Relaxed structures: R-3m CuGaO2(01-12) on I-4 ZnIn2Te4(100)

4 cells of CuGaO2(01-12) on 1 of ZnIn2Te4(100), with [2-1-10] along [010]; the film is strained by +3.9% and +3.6% in the plane and −3.0% along its normal. The learned potential PET-MAD placed the film on the substrate, for up to three pairs of terminations. DFT then relaxed up to 6 Å on each side of the interface, with the rest of the substrate held and the rest of the film rigid, and the same atoms of each slab alone.

The interface (36 Cu, 36 Ga, 16 In, 72 O, 32 Te and 8 Zn atoms), relaxed in r2SCAN+rVV10:
200
Lattice="6.1529 0 0 0 12.3832 0 0 0 60.48" pbc="T T F"
Te 4.676 10.902 6.699
Te 1.627 7.568 6.765
In 0.036 9.179 8.269
Zn 2.68 6.663 8.858
In 3.502 11.873 8.913
Te 1.449 4.566 9.847
Te 4.843 1.67 9.977
Te 4.487 7.923 10.208
Te 1.483 10.669 10.304
Zn 0.001 0.03 11.641
In 3.058 3.113 11.636
In 6.142 6.186 11.64
Te 4.524 10.746 12.942
Te 1.766 7.829 13.079
Te 1.31 1.637 13.261
Te 4.705 4.555 13.398
In 3.076 0 14.708
Zn 3.076 6.192 14.708
In 0 9.287 14.708
Te 1.447 4.555 16.018
Te 4.843 1.637 16.156
Te 4.387 7.829 16.337
Te 1.629 10.746 16.474
Zn 0 0 17.785
In 3.076 3.096 17.785
In 0 6.192 17.785
Te 4.524 10.746 19.095
Te 1.766 7.829 19.232
Te 1.31 1.637 19.414
Te 4.705 4.555 19.551
In 3.076 0 20.861
Zn 3.076 6.192 20.861
In 0 9.287 20.861
Te 1.447 4.555 22.172
Te 4.843 1.637 22.308
Te 4.387 7.829 22.49
Te 1.629 10.746 22.627
Zn 0 0 23.938
In 3.076 3.096 23.938
In 0 6.192 23.938
Te 4.524 10.746 25.248
Te 1.766 7.829 25.385
Te 1.31 1.637 25.567
Te 4.705 4.555 25.704
Zn 3.075 6.223 27.02
In 0 9.285 26.989
In 3.09 12.379 27.03
Te 1.61 4.44 28.352
Te 4.723 1.767 28.498
Te 4.375 7.895 28.656
Te 1.602 10.714 28.78
In 5.712 5.678 29.692
Zn 0.287 0.378 29.773
In 3.017 3.046 30.496
Te 1.841 0.872 31.734
Te 4.442 4.913 31.989
O 3.012 9.07 33.989
O 6.084 9.068 33.978
O 3.032 2.891 34.082
O 6.071 2.88 34.101
Ga 1.459 1.784 34.41
Ga 4.555 1.815 34.543
Cu 3.015 4.722 34.464
Cu 6.07 4.723 34.466
Ga 1.472 8.047 34.496
Ga 4.547 8.037 34.487
Cu 3.052 10.898 34.456
Cu 6.054 10.891 34.453
O 3.059 0.384 34.811
O 6.058 0.372 34.801
O 3.001 6.607 34.789
O 6.088 6.611 34.778
O 1.476 1.961 36.356
O 4.552 1.978 36.441
O 1.468 8.176 36.396
O 4.548 8.173 36.39
Ga 6.096 0.7 36.75
Ga 3.007 6.895 36.748
Ga 6.087 6.891 36.745
Ga 3.006 0.705 36.752
Cu 1.467 3.795 36.785
Cu 4.556 3.805 36.847
Cu 1.471 10.001 36.827
Cu 4.549 10.002 36.822
O 1.471 5.632 37.188
O 4.548 5.643 37.191
O 1.474 11.828 37.2
O 4.551 11.827 37.21
O 3.005 1.079 38.67
O 6.095 1.079 38.669
O 3.009 7.269 38.661
O 6.088 7.268 38.66
Cu 3.011 2.914 39.119
Cu 6.088 2.914 39.119
Ga 1.473 6.01 39.117
Ga 4.549 6.01 39.117
Cu 3.011 9.105 39.119
Cu 6.088 9.105 39.119
Ga 1.473 12.202 39.117
Ga 4.549 12.202 39.117
O 3.013 4.76 39.605
O 6.089 4.76 39.605
O 3.013 10.952 39.605
O 6.089 10.952 39.605
O 1.472 0.308 41.014
O 4.548 0.308 41.014
O 1.472 6.499 41.014
O 4.548 6.499 41.014
Cu 1.473 2.155 41.501
Cu 4.549 2.155 41.501
Ga 3.011 5.251 41.499
Ga 6.088 5.251 41.499
Cu 1.473 8.346 41.501
Cu 4.549 8.346 41.501
Ga 3.011 11.442 41.499
Ga 6.088 11.442 41.499
O 1.474 4.001 41.987
O 4.551 4.001 41.987
O 1.474 10.193 41.987
O 4.551 10.193 41.987
O 3.01 5.74 43.395
O 6.087 5.74 43.395
O 3.01 11.931 43.395
O 6.087 11.931 43.395
Cu 3.011 1.395 43.882
Cu 6.088 1.395 43.882
Ga 1.473 4.491 43.881
Ga 4.549 4.491 43.881
Cu 3.011 7.587 43.882
Cu 6.088 7.587 43.882
Ga 1.473 10.683 43.881
Ga 4.549 10.683 43.881
O 3.013 3.241 44.368
O 6.089 3.241 44.368
O 3.013 9.433 44.368
O 6.089 9.433 44.368
O 1.472 4.98 45.777
O 4.548 4.98 45.777
O 1.472 11.172 45.777
O 4.548 11.172 45.777
Cu 1.473 0.636 46.264
Cu 4.549 0.636 46.264
Ga 3.011 3.732 46.263
Ga 6.088 3.732 46.263
Cu 1.473 6.827 46.264
Cu 4.549 6.827 46.264
Ga 3.011 9.924 46.263
Ga 6.088 9.924 46.263
O 1.474 2.482 46.75
O 4.551 2.482 46.75
O 1.474 8.674 46.75
O 4.551 8.674 46.75
O 3.01 4.221 48.159
O 6.087 4.221 48.159
O 3.01 10.412 48.159
O 6.087 10.412 48.159
Ga 1.473 2.972 48.644
Ga 4.549 2.972 48.644
Cu 3.011 6.068 48.646
Cu 6.088 6.068 48.646
Ga 1.473 9.164 48.644
Ga 4.549 9.164 48.644
Cu 3.011 12.259 48.646
Cu 6.088 12.259 48.646
O 3.013 1.723 49.132
O 6.089 1.723 49.132
O 3.013 7.914 49.132
O 6.089 7.914 49.132
O 1.473 3.371 50.568
O 4.549 3.371 50.568
O 1.473 9.562 50.568
O 4.549 9.562 50.568
Ga 3.011 2.125 51.04
Ga 6.087 2.125 51.04
Cu 1.475 5.201 50.954
Cu 4.551 5.201 50.954
Ga 3.011 8.316 51.04
Ga 6.087 8.316 51.04
Cu 1.475 11.393 50.954
Cu 4.551 11.393 50.954
O 1.475 0.84 51.384
O 4.551 0.84 51.384
O 1.475 7.032 51.384
O 4.551 7.032 51.384
O 3.01 2.421 53
O 6.086 2.421 53
O 3.01 8.612 53
O 6.086 8.612 53
Ga 1.476 0.978 53.287
Ga 4.552 0.978 53.287
Cu 3.013 4.307 53.313
Cu 6.09 4.307 53.313
Ga 1.476 7.169 53.287
Ga 4.552 7.169 53.287
Cu 3.013 10.498 53.313
Cu 6.09 10.498 53.313
O 3.014 6.137 53.783
O 6.091 6.137 53.783
O 3.014 12.329 53.783
O 6.091 12.329 53.783

The strained slab of R-3m CuGaO2(01-12) alone (36 Cu, 36 Ga and 72 O atoms), relaxed in r2SCAN+rVV10:
144
Lattice="6.1529 0 0 0 12.3832 0 0 0 33.6" pbc="T T F"
O 3.004 2.866 6.92
O 6.08 2.866 6.92
O 3.008 9.058 6.921
O 6.085 9.058 6.921
Ga 1.466 1.83 7.406
Ga 4.543 1.829 7.405
Cu 3.004 4.694 7.384
Cu 6.081 4.694 7.384
Ga 1.47 8.021 7.406
Ga 4.546 8.021 7.406
Cu 3.008 10.886 7.384
Cu 6.085 10.886 7.384
O 3.007 0.391 7.687
O 6.084 0.39 7.686
O 3.005 6.582 7.686
O 6.082 6.582 7.686
O 1.468 1.967 9.306
O 4.544 1.966 9.306
O 1.468 8.158 9.306
O 4.545 8.158 9.307
Ga 3.006 0.686 9.654
Ga 6.083 0.686 9.654
Cu 1.468 3.798 9.729
Cu 4.545 3.797 9.729
Ga 3.007 6.877 9.653
Ga 6.082 6.877 9.654
Cu 1.468 9.989 9.729
Cu 4.544 9.99 9.729
O 1.468 5.631 10.104
O 4.544 5.63 10.104
O 1.468 11.822 10.104
O 4.545 11.823 10.104
O 3.006 1.073 11.57
O 6.082 1.073 11.569
O 3.006 7.264 11.569
O 6.082 7.264 11.569
Cu 3.006 2.91 12.027
Cu 6.083 2.91 12.027
Ga 1.468 6.006 12.026
Ga 4.544 6.006 12.026
Cu 3.006 9.102 12.027
Cu 6.083 9.102 12.027
Ga 1.468 12.198 12.026
Ga 4.544 12.198 12.026
O 3.007 4.756 12.513
O 6.084 4.756 12.513
O 3.007 10.948 12.513
O 6.084 10.948 12.513
O 1.467 0.304 13.922
O 4.543 0.304 13.922
O 1.467 6.495 13.922
O 4.543 6.495 13.922
Cu 1.468 2.151 14.409
Cu 4.544 2.151 14.409
Ga 3.006 5.247 14.407
Ga 6.082 5.247 14.407
Cu 1.468 8.342 14.409
Cu 4.544 8.342 14.409
Ga 3.006 11.438 14.407
Ga 6.082 11.438 14.407
O 1.469 3.997 14.895
O 4.546 3.997 14.895
O 1.469 10.189 14.895
O 4.546 10.189 14.895
O 3.005 5.736 16.304
O 6.081 5.736 16.304
O 3.005 11.928 16.304
O 6.081 11.928 16.304
Cu 3.006 1.391 16.791
Cu 6.083 1.391 16.791
Ga 1.468 4.487 16.789
Ga 4.544 4.487 16.789
Cu 3.006 7.583 16.791
Cu 6.083 7.583 16.791
Ga 1.468 10.679 16.789
Ga 4.544 10.679 16.789
O 3.007 3.238 17.276
O 6.084 3.238 17.276
O 3.007 9.429 17.276
O 6.084 9.429 17.276
O 1.467 4.977 18.685
O 4.543 4.977 18.685
O 1.467 11.168 18.685
O 4.543 11.168 18.685
Cu 1.468 0.632 19.172
Cu 4.544 0.632 19.172
Ga 3.006 3.728 19.171
Ga 6.082 3.728 19.171
Cu 1.468 6.823 19.172
Cu 4.544 6.823 19.172
Ga 3.006 9.92 19.171
Ga 6.082 9.92 19.171
O 1.469 2.478 19.658
O 4.546 2.478 19.658
O 1.469 8.67 19.658
O 4.546 8.67 19.658
O 3.005 4.217 21.067
O 6.081 4.217 21.067
O 3.005 10.409 21.067
O 6.081 10.409 21.067
Ga 1.468 2.969 21.552
Ga 4.544 2.969 21.552
Cu 3.006 6.064 21.554
Cu 6.083 6.064 21.554
Ga 1.468 9.16 21.552
Ga 4.544 9.16 21.552
Cu 3.006 12.256 21.554
Cu 6.083 12.256 21.554
O 3.007 1.719 22.04
O 6.084 1.719 22.04
O 3.007 7.91 22.04
O 6.084 7.91 22.04
O 1.468 3.367 23.476
O 4.544 3.367 23.476
O 1.468 9.559 23.476
O 4.544 9.559 23.476
Ga 3.006 2.121 23.948
Ga 6.082 2.121 23.948
Cu 1.47 5.197 23.862
Cu 4.546 5.197 23.862
Ga 3.006 8.313 23.948
Ga 6.082 8.313 23.948
Cu 1.47 11.389 23.862
Cu 4.546 11.389 23.862
O 1.47 0.836 24.292
O 4.546 0.836 24.292
O 1.47 7.028 24.292
O 4.546 7.028 24.292
O 3.005 2.417 25.909
O 6.081 2.417 25.909
O 3.005 8.608 25.909
O 6.081 8.608 25.909
Ga 1.47 0.974 26.195
Ga 4.547 0.974 26.195
Cu 3.008 4.303 26.221
Cu 6.085 4.303 26.221
Ga 1.47 7.165 26.195
Ga 4.547 7.165 26.195
Cu 3.008 10.495 26.221
Cu 6.085 10.495 26.221
O 3.009 6.133 26.692
O 6.086 6.133 26.692
O 3.009 12.325 26.692
O 6.086 12.325 26.692
